Relaxed structures: Ge0.875Sn0.125/Si0.34375Ge0.5625Sn0.09375 on Si0.28125Ge0.71875(001)

Each layer is strained to the substrate's lattice, and an alloy is one quasirandom cell.

Bulk Ge0.875Sn0.125, strained in its (001) plane (28 Ge and 4 Sn atoms), relaxed in r2SCAN+rVV10:
32
Lattice="7.904 0 0 0 7.904 0 0 0 11.7999" pbc="T T T"
Ge 0.02 0.007 0.738
Ge 0.033 3.952 0.754
Ge 3.936 7.844 0.845
Ge 3.923 4.011 0.862
Ge 1.944 3.965 2.233
Ge 5.962 3.98 2.213
Ge 1.945 7.889 2.24
Ge 5.963 7.871 2.215
Ge 1.895 1.991 3.59
Ge 6.014 1.974 3.61
Ge 1.962 5.907 3.687
Ge 5.946 5.924 3.711
Ge 0.034 1.995 5.108
Sn 3.926 1.988 5.123
Ge 0.02 5.909 5.133
Ge 3.936 5.9 5.146
Ge 0.098 7.901 6.501
Ge 0.023 3.957 6.591
Ge 3.834 7.819 6.613
Ge 3.94 4.017 6.702
Sn 5.953 0.049 8.024
Ge 5.968 3.926 8.04
Ge 1.946 3.984 8.119
Ge 1.929 7.865 8.105
Ge 1.897 1.97 9.499
Ge 6.023 2.07 9.57
Ge 1.951 5.927 9.623
Sn 5.926 5.859 9.71
Ge 0.025 1.995 11.066
Sn 3.943 1.989 11.072
Ge 0.098 5.921 11.169
Ge 3.835 5.916 11.186

Bulk Si0.34375Ge0.5625Sn0.09375, strained in its (001) plane (18 Ge, 11 Si and 3 Sn atoms), relaxed in r2SCAN+rVV10:
32
Lattice="7.904 0 0 0 7.904 0 0 0 11.404" pbc="T T T"
Ge 0.04 3.975 0.737
Sn 3.914 3.965 0.679
Ge 3.967 7.875 0.665
Ge 7.89 7.878 0.731
Si 5.915 7.789 2.081
Ge 5.997 4.069 2.169
Ge 1.986 7.875 2.167
Ge 1.912 3.979 2.254
Sn 5.912 1.931 3.594
Ge 1.986 1.98 3.609
Si 1.986 5.924 3.6
Si 5.91 5.976 3.585
Si 3.936 5.942 4.947
Ge 0.006 5.91 4.971
Ge 0.089 2.008 5.1
Si 3.851 1.965 5.073
Si 3.821 7.881 6.322
Ge 3.964 3.977 6.403
Ge 0.125 7.881 6.385
Si 7.889 3.981 6.46
Ge 1.964 3.974 7.835
Si 5.936 3.958 7.826
Si 2.002 7.882 7.802
Sn 5.901 7.903 7.787
Ge 1.995 1.929 9.224
Ge 1.997 5.974 9.225
Ge 5.918 2.072 9.302
Ge 5.919 5.835 9.301
Si 3.944 1.897 10.632
Si 3.931 5.995 10.601
Ge 0.017 1.98 10.716
Ge 0.035 5.922 10.681

A superlattice of the two layers (70 Ge, 16 Si and 10 Sn atoms), relaxed in r2SCAN:
96
Lattice="7.904 0 0 0 7.904 0 0 0 34.8059" pbc="T T T"
Ge 3.955 3.989 0.71
Ge 7.896 4.024 0.72
Ge 0.007 7.839 0.823
Ge 3.946 7.876 0.754
Ge 1.968 4.026 2.127
Ge 5.932 3.98 2.175
Ge 1.986 7.841 2.218
Ge 5.921 7.879 2.216
Ge 1.9 2.015 3.479
Ge 6.005 1.986 3.588
Ge 2.002 5.892 3.679
Ge 5.906 5.919 3.682
Ge 0.054 2.004 5.044
Sn 3.901 2.002 5.073
Ge 0.014 5.906 5.073
Ge 3.942 5.893 5.157
Ge 0.1 0 6.448
Ge 0.025 3.96 6.545
Ge 3.83 7.837 6.583
Ge 3.939 4.005 6.683
Sn 5.958 0.058 7.993
Ge 5.971 3.928 8.005
Ge 1.944 3.986 8.081
Ge 1.923 7.866 8.071
Ge 1.897 1.977 9.46
Ge 6.023 2.082 9.542
Ge 1.955 5.923 9.589
Sn 5.92 5.857 9.688
Ge 0.029 2.013 11.022
Sn 3.939 1.995 11.044
Ge 0.107 5.899 11.137
Ge 3.825 5.911 11.179
Ge 0.022 0.017 12.451
Ge 0.051 3.941 12.554
Ge 3.93 7.855 12.626
Ge 3.904 4.001 12.669
Ge 5.998 7.875 13.939
Ge 1.905 0.02 13.984
Ge 5.966 3.984 13.994
Ge 1.938 3.942 14.09
Ge 6.043 1.952 15.357
Ge 1.924 5.971 15.445
Ge 1.867 1.941 15.465
Ge 5.981 5.957 15.455
Ge 3.939 6.027 16.8
Sn 3.99 1.853 16.887
Ge 0.015 5.939 16.948
Ge 7.872 1.96 16.98
Ge 0 3.975 18.398
Sn 3.957 4.061 18.416
Ge 7.885 7.871 18.433
Ge 3.962 7.764 18.492
Si 5.939 7.748 19.832
Ge 1.893 3.99 19.922
Ge 6.019 4.091 19.915
Ge 1.955 7.851 19.917
Sn 5.906 1.923 21.303
Ge 1.981 1.993 21.31
Si 1.958 5.9 21.336
Si 5.941 5.968 21.357
Ge 0.015 5.898 22.744
Si 3.93 5.933 22.667
Ge 0.086 2.01 22.815
Si 3.845 1.966 22.784
Si 3.817 7.879 24.037
Ge 3.964 3.971 24.128
Ge 0.131 7.89 24.124
Si 7.889 3.964 24.204
Sn 5.895 0 25.52
Si 2.012 7.886 25.533
Ge 1.967 3.965 25.566
Si 5.935 3.951 25.558
Ge 2.001 5.971 26.95
Ge 2.002 1.928 26.957
Ge 5.916 2.075 27.041
Ge 5.918 5.826 27.035
Si 3.927 5.98 28.337
Si 3.941 1.906 28.365
Ge 0.025 1.981 28.449
Ge 0.043 5.918 28.413
Sn 3.897 3.958 29.844
Ge 3.969 7.878 29.777
Ge 0.064 3.974 29.886
Ge 7.893 7.878 29.865
Si 5.905 7.799 31.195
Ge 6.008 4.066 31.293
Ge 2.002 7.878 31.286
Ge 1.908 3.971 31.458
Sn 5.919 1.929 32.724
Si 5.902 5.985 32.681
Ge 1.987 1.933 32.793
Si 1.998 5.966 32.755
Si 3.968 5.949 34.084
Ge 7.883 5.985 34.063
Si 3.88 1.967 34.23
Ge 0.07 1.937 34.27
